Relaxed structures from a DFT study of the aqueous equilibrium [FeCl2(H2O)4]⁺ ⇌ [FeCl2(OH)(H2O)2] + H2O + H⁺

They can include metastable forms and fragments. Learned potentials proposed many of the starting structures.

A dissolved species (2 Cl, 1 Fe, 8 H and 4 O atoms, charge +1, sextet), relaxed in B3LYP-D4 in a continuum of water:
15
pbc="F F F"
Fe -0.471 0.078 -0.586
Cl -2.464 1.141 -0.654
Cl -0.242 -0.711 -2.691
O 0.609 1.855 -0.987
O -1.316 -1.738 0.108
O -0.298 0.622 1.504
O 1.442 -0.805 -0.087
H 0.114 -0.034 2.092
H -1.68 -1.698 1.009
H 0.566 2.529 -0.287
H 2.015 -1.02 -0.843
H 1.558 1.721 -1.162
H 2.004 -0.32 0.541
H -0.707 -2.498 0.104
H -1.13 0.877 1.938

A dissolved species (2 Cl, 1 Fe, 6 H and 3 O atoms, charge +1, sextet), relaxed in B3LYP-D4 in a continuum of water:
12
pbc="F F F"
Fe 0.121 0.501 0.059
Cl 0.33 1.807 -1.712
Cl 0.514 1.546 1.969
O -0.403 -1.477 -0.016
O -1.972 0.68 0.093
O 2.05 -0.328 -0.001
H -1.196 -1.753 -0.508
H 0.266 -2.175 -0.124
H -2.351 1.577 0.081
H -2.439 0.198 0.798
H 2.801 0.271 0.154
H 2.278 -0.848 -0.792

A dissolved species (2 Cl, 1 Fe, 8 H and 4 O atoms, charge +1, sextet), relaxed in B3LYP-D4 in a continuum of water:
15
pbc="F F F"
Fe -0.519 0.098 -0.555
Cl -2.547 1.088 -0.44
Cl -0.42 -0.533 -2.723
O 0.558 1.879 -0.916
O -1.276 -1.741 0.159
O -0.152 0.65 1.512
O 1.381 -0.888 -0.21
H 0.254 -0.031 2.075
H -1.892 -1.69 0.911
H 0.919 2.277 -0.104
H 1.995 -0.448 0.402
H 1.304 1.817 -1.537
H 1.9 -1.086 -1.008
H -0.578 -2.363 0.429
H -0.927 0.971 2.003

A dissolved species (2 Cl, 1 Fe, 8 H and 4 O atoms, charge +1, sextet), relaxed in B3LYP-D4 in a continuum of water:
15
pbc="F F F"
Fe -0.621 -0.429 0
Cl -0.811 -2.628 0.489
Cl -2.755 0.146 -0.472
O 1.48 -0.505 0.533
O -0.792 0.242 1.995
O 0.041 1.564 -0.536
O -0.065 -0.833 -1.996
H 2.093 -0.059 -0.077
H 1.846 -1.395 0.669
H -1.343 1.028 2.15
H 0.064 0.425 2.421
H 0.652 1.984 0.094
H -0.665 2.214 -0.691
H 0.425 -0.111 -2.426
H 0.452 -1.642 -2.153

A dissolved species (2 Cl, 1 Fe, 8 H and 4 O atoms, charge +1, sextet), relaxed in B3LYP-D4 in a continuum of water:
15
pbc="F F F"
Fe -0.701 -0.112 0.258
Cl -1.823 0.967 1.897
Cl -2.205 -1.643 -0.454
O 0.209 -1.489 1.585
O 1.004 1.166 0.634
O 0.704 -0.852 -1.219
O -1.261 1.316 -1.204
H 0.907 -1.11 2.147
H 0.612 -2.264 1.154
H 1.016 1.604 1.502
H 1.885 0.765 0.529
H 0.316 -1.381 -1.937
H 1.267 -0.189 -1.656
H -0.828 2.183 -1.113
H -1.102 1.04 -2.124

A dissolved species (2 Cl, 1 Fe, 6 H and 3 O atoms, charge +1, sextet), relaxed in B3LYP-D4 in a continuum of water:
12
pbc="F F F"
Fe -0.602 0.234 -0.088
Cl -2.219 -0.847 -1.143
Cl -1.093 2.234 0.711
O 1.241 -0.626 0.116
O -1.007 -0.733 1.733
O 0.192 1.01 -1.872
H -0.941 -1.704 1.737
H 1.557 -0.896 0.996
H 0.912 1.661 -1.796
H -0.525 -0.43 2.522
H 0.484 0.366 -2.541
H 2.001 -0.268 -0.375

A dissolved species (2 Cl, 1 Fe, 8 H and 4 O atoms, charge +1, sextet), relaxed in B3LYP-D4 in a continuum of water:
15
pbc="F F F"
Fe -0.531 0.081 -0.537
Cl -2.586 1.002 -0.362
Cl -0.463 -0.528 -2.711
O 0.473 1.9 -0.924
O -1.205 -1.79 0.177
O -0.133 0.625 1.526
O 1.416 -0.822 -0.223
H 0.285 -0.06 2.076
H -1.841 -1.765 0.913
H 0.831 2.327 -0.125
H 1.882 -1.098 -1.03
H 1.21 1.859 -1.558
H 2.054 -0.286 0.279
H -0.485 -2.377 0.468
H -0.906 0.932 2.03

A dissolved species (2 Cl, 1 Fe, 8 H and 4 O atoms, charge +1, sextet), relaxed in B3LYP-D4 in a continuum of water:
15
pbc="F F F"
Fe -0.147 0.598 -0.437
Cl -0.438 2.757 0.165
Cl -0.412 0.682 -2.68
O 0.044 -1.56 -0.56
O -2.16 0.116 -0.016
O 1.955 0.72 -0.589
O 0.316 0.096 1.62
H 0.766 -1.955 -0.041
H 0.14 -1.919 -1.458
H -2.557 0.553 0.757
H -2.318 -0.837 0.104
H 2.425 0.448 0.219
H 2.371 0.231 -1.319
H -0.096 -0.717 1.962
H 0.112 0.787 2.273

A dissolved species with 12 outer waters (2 Cl, 1 Fe, 32 H and 16 O atoms, charge +1, sextet), relaxed in B3LYP-D4 in a continuum of water:
51
pbc="F F F"
Fe -0.673 -0.372 -1.205
Cl -2.684 0.547 -1.891
Cl 0.06 -1.142 -3.228
O 0.408 1.365 -1.425
O -1.592 -2.223 -0.68
O -1.133 0.272 0.806
O 0.942 -1.3 -0.216
H -0.465 0.022 1.491
H -2.567 -2.204 -0.415
H 0.289 2.032 -0.702
H 1.175 -0.946 0.677
H 1.399 1.235 -1.57
H 1.79 -1.47 -0.711
H -1.118 -2.565 0.097
H -2.042 0.121 1.186
O 1.098 -0.186 2.233
H 1.273 -0.656 3.062
H 1.518 0.71 2.31
O -4.19 2.376 0.45
H -3.595 3.104 0.757
H -3.771 2.042 -0.364
O -3.643 0.063 1.711
H -3.797 0.069 2.668
H -3.941 0.95 1.367
O -4.09 -2.107 0.102
H -4.348 -2.877 0.632
H -4.045 -1.352 0.738
O -2.471 4.386 1.26
H -2.541 4.574 2.208
H -1.593 3.948 1.148
O 2.969 0.982 -1.854
H 3.457 1.341 -1.079
H 3.108 0.011 -1.83
O 4.21 2.131 0.385
H 4.62 2.978 0.146
H 4.937 1.596 0.743
O 2.104 2.335 2.142
H 2.38 2.797 2.948
H 2.898 2.318 1.553
O 2.184 -3.988 -2.894
H 2.634 -4.81 -2.647
H 1.238 -4.128 -2.641
O 3.165 -1.825 -1.602
H 3.895 -2.135 -1.045
H 2.85 -2.625 -2.106
O -0.481 -4.397 -2.247
H -0.603 -5.13 -1.625
H -0.898 -3.628 -1.808
O -0.22 2.887 0.745
H -0.69 2.041 0.919
H 0.593 2.828 1.3

A dissolved species (2 Cl, 1 Fe, 5 H and 3 O atoms, sextet), relaxed in B3LYP-D4 in a continuum of water:
11
pbc="F F F"
Fe -0.033 -0.188 0.26
Cl 0.21 -2.428 0.065
Cl -1.016 0.75 2.071
O 0.611 0.898 -1.094
O -1.983 -0.334 -0.677
O 1.883 -0.069 1.258
H 2.137 0.834 1.518
H -1.965 -0.7 -1.578
H -0.014 1.127 -1.801
H -2.456 0.513 -0.751
H 2.627 -0.402 0.729

A dissolved species (2 Cl, 1 Fe, 7 H and 4 O atoms, sextet), relaxed in B3LYP-D4 in a continuum of water:
14
pbc="F F F"
Fe 0.256 -0.358 -0.276
Cl 0.562 -1.761 1.567
Cl -0.347 1.348 -1.794
O -1.037 0.827 1.138
O -1.598 -1.384 -0.731
O 1.302 -1.325 -1.481
O 1.87 0.902 0.442
H -2.068 -1.716 0.053
H 2.034 0.833 1.399
H -1.092 1.773 0.922
H 1.376 -0.946 -2.371
H -0.758 0.784 2.067
H -2.24 -0.827 -1.202
H 1.741 1.85 0.268

A dissolved species (2 Cl, 1 Fe, 3 H and 2 O atoms, sextet), relaxed in B3LYP-D4 in a continuum of water:
8
pbc="F F F"
Fe 0.633 -0.127 -0.038
Cl 1.819 -0.636 -1.848
Cl 1.547 1.515 1.139
O 0.197 -1.606 0.928
O -1.155 0.54 -0.753
H 0.106 -1.552 1.894
H -1.207 1.434 -1.136
H -1.94 0.43 -0.187

A dissolved species (2 Cl, 1 Fe, 7 H and 4 O atoms, sextet), relaxed in B3LYP-D4 in a continuum of water:
14
pbc="F F F"
Fe 0.189 0.827 -0.149
Cl 0.651 1.073 -2.429
Cl -1.163 2.666 0.204
O 1.772 1.445 0.627
O -0.387 -0.055 1.791
O -1.667 -0.318 -0.654
O 1.038 -1.216 -0.37
H 0.541 -1.916 0.085
H -1.034 -0.775 1.705
H -1.557 -0.936 -1.396
H 2.546 0.872 0.516
H 1.104 -1.503 -1.296
H 0.364 -0.431 2.28
H -2.398 0.266 -0.914

A dissolved species (2 Cl, 1 Fe, 5 H and 3 O atoms, sextet), relaxed in B3LYP-D4 in a continuum of water:
11
pbc="F F F"
Fe 0.037 0.072 -0.696
Cl 2.11 0.281 -1.579
Cl -1.232 1.179 -2.249
O -0.711 -1.616 -0.777
O 0.965 -0.639 1.206
O -0.55 1.49 0.72
H -1.386 -1.767 -1.458
H 0.726 -1.566 1.377
H 1.936 -0.619 1.209
H -0.515 1.204 1.649
H -1.38 1.98 0.598

A dissolved species (2 Cl, 1 Fe, 5 H and 3 O atoms, sextet), relaxed in B3LYP-D4 in a continuum of water:
11
pbc="F F F"
Fe -0.172 -0.025 0.066
Cl -0.812 1.8 -1.116
Cl -1.409 -0.572 1.878
O 1.299 -0.983 -0.51
O 1.137 1.132 1.354
O -1.349 -1.371 -1.146
H 0.695 1.749 1.962
H -1.051 -1.426 -2.07
H 2.161 -0.781 -0.114
H 1.803 1.665 0.886
H -2.303 -1.187 -1.19

A dissolved species (2 Cl, 1 Fe, 7 H and 4 O atoms, sextet), relaxed in B3LYP-D4 in a continuum of water:
14
pbc="F F F"
Fe -0.617 0.071 -0.355
Cl -1.543 0.763 1.732
Cl -2.484 0.433 -1.653
O 0.494 -0.57 -1.725
O 1.206 -0.272 0.969
O -1.154 -1.938 0.223
O 0.149 2.078 -0.575
H 0.233 2.574 0.257
H 1.383 -0.878 -1.488
H -0.471 -2.593 0.002
H 1.076 0.177 1.821
H 1.028 2.103 -0.988
H -1.326 -2.043 1.174
H 2.028 0.096 0.605

A dissolved species (2 Cl, 1 Fe, 5 H and 3 O atoms, sextet), relaxed in B3LYP-D4 in a continuum of water:
11
pbc="F F F"
Fe -0.023 -0.226 -0.095
Cl -1.778 -0.075 -1.515
Cl 0.664 -2.258 0.626
O 0.834 1.322 0.444
O 1.432 -0.321 -1.69
O -1.41 -0.134 1.576
H 1.376 -1.089 -2.283
H -1.964 0.666 1.596
H 0.42 1.829 1.161
H -0.986 -0.175 2.451
H 1.436 0.459 -2.271

A dissolved species (2 Cl, 1 Fe, 7 H and 4 O atoms, sextet), relaxed in B3LYP-D4 in a continuum of water:
14
pbc="F F F"
Fe 0.215 -0.355 -0.202
Cl 0.415 -1.926 1.529
Cl -0.519 1.342 -1.698
O -1.012 0.783 1.26
O -1.604 -1.401 -0.759
O 1.369 -1.184 -1.411
O 1.804 0.875 0.584
H -2.055 -1.845 -0.021
H 1.526 1.719 0.977
H -1.096 1.732 1.069
H 1.473 -0.734 -2.264
H -0.725 0.72 2.186
H -2.27 -0.825 -1.172
H 2.478 1.1 -0.079

A dissolved species (2 Cl, 1 Fe, 7 H and 4 O atoms, sextet), relaxed in B3LYP-D4 in a continuum of water:
14
pbc="F F F"
Fe 0.248 -0.346 -0.287
Cl 0.543 -1.763 1.552
Cl -0.36 1.352 -1.808
O -1.037 0.84 1.129
O -1.604 -1.373 -0.746
O 1.304 -1.314 -1.483
O 1.86 0.921 0.427
H -2.072 -1.715 0.035
H 2.187 0.675 1.309
H -1.106 1.783 0.905
H 1.4 -0.919 -2.365
H -0.746 0.809 2.055
H -2.25 -0.814 -1.211
H 1.633 1.864 0.488

A dissolved species with 12 outer waters (2 Cl, 1 Fe, 31 H and 16 O atoms, sextet), relaxed in B3LYP-D4 in a continuum of water:
50
pbc="F F F"
Fe 0.82 -0.042 -1.219
Cl 1.449 -1.712 0.369
Cl 0.016 1.613 -2.861
O -0.349 1.078 0.259
O -0.927 -1.154 -1.577
O 1.875 -0.835 -2.579
O 2.324 1.245 -0.56
H -1.418 -1.463 -0.767
H 2.036 2.133 -0.241
H -0.023 2.011 0.298
H 1.815 -0.376 -3.432
H -0.283 0.779 1.216
H -1.626 -0.674 -2.097
H 3.157 1.352 -1.102
O 2.624 0.284 2.62
H 2.981 1.084 2.204
H 2.452 -0.319 1.869
O -0.161 0.536 2.861
H 0.819 0.504 2.932
H -0.449 -0.398 2.966
O -3.099 0.95 -0.027
H -2.134 1.128 0.085
H -3.562 1.66 0.443
O -2.949 0.298 -2.706
H -2.361 0.985 -3.066
H -3.172 0.627 -1.804
O 4.583 1.369 -1.964
H 4.706 0.389 -2.051
H 5.331 1.677 -1.43
O -4.051 -3.858 0.977
H -4.96 -3.678 1.258
H -3.57 -4.118 1.802
O 4.476 -1.341 -2.229
H 4.597 -1.793 -1.38
H 3.488 -1.24 -2.331
O -2.468 -1.677 0.551
H -2.937 -0.817 0.492
H -3.144 -2.397 0.609
O 0.127 4.688 -1.91
H 0.074 3.807 -2.336
H 0.796 5.171 -2.421
O -0.94 -2.158 2.709
H -1.516 -1.929 1.93
H -0.094 -2.398 2.296
O 1.005 3.446 0.328
H 0.732 4.061 -0.398
H 1.12 3.979 1.129
O -2.457 -4.441 3.154
H -1.868 -3.65 3.108
H -2.883 -4.389 4.023

A dissolved species with 12 outer waters (2 Cl, 1 Fe, 29 H and 15 O atoms, sextet), relaxed in B3LYP-D4 in a continuum of water:
47
pbc="F F F"
Fe -0.112 1.763 -1.769
Cl 1.592 1.465 -3.254
Cl -1.473 3.107 -3.093
O -1.332 0.351 -1.571
O 1.069 0.826 -0.321
O -0.137 3.244 -0.341
H -2.024 0.198 -2.259
H 0.662 0.571 0.541
H 1.955 0.394 -0.416
H 0.393 3.075 0.484
H -1.059 3.488 -0.036
O 3.452 -0.389 -0.365
H 4.014 -0.198 -1.131
H 3.073 -1.301 -0.519
O -2.675 -3.033 -2.334
H -3.349 -3.365 -1.721
H -1.901 -2.795 -1.762
O -2.619 0.891 0.727
H -3.373 0.301 0.876
H -2.221 0.626 -0.148
O -0.499 -2.135 -0.925
H -0.725 -1.19 -1.136
H -0.557 -2.2 0.06
O 2.227 -2.741 -0.728
H 2.215 -3.137 0.17
H 1.286 -2.498 -0.898
O -2.601 3.614 0.587
H -2.773 2.642 0.655
H -3.231 3.941 -0.073
O -0.247 0.491 2.062
H 0.146 1.359 2.296
H -1.145 0.682 1.701
O 1.221 2.84 1.986
H 1.349 3.609 2.561
H 2.107 2.402 1.904
O -3.232 -0.531 -3.364
H -3.135 -1.452 -3.016
H -4.136 -0.267 -3.136
O 3.609 1.515 1.726
H 3.58 0.791 1.063
H 3.887 1.09 2.551
O -0.392 -2.296 1.836
H -0.218 -1.355 2.045
H 0.468 -2.752 1.948
O 2.073 -3.674 1.921
H 2.766 -3.342 2.514
H 2.025 -4.627 2.101
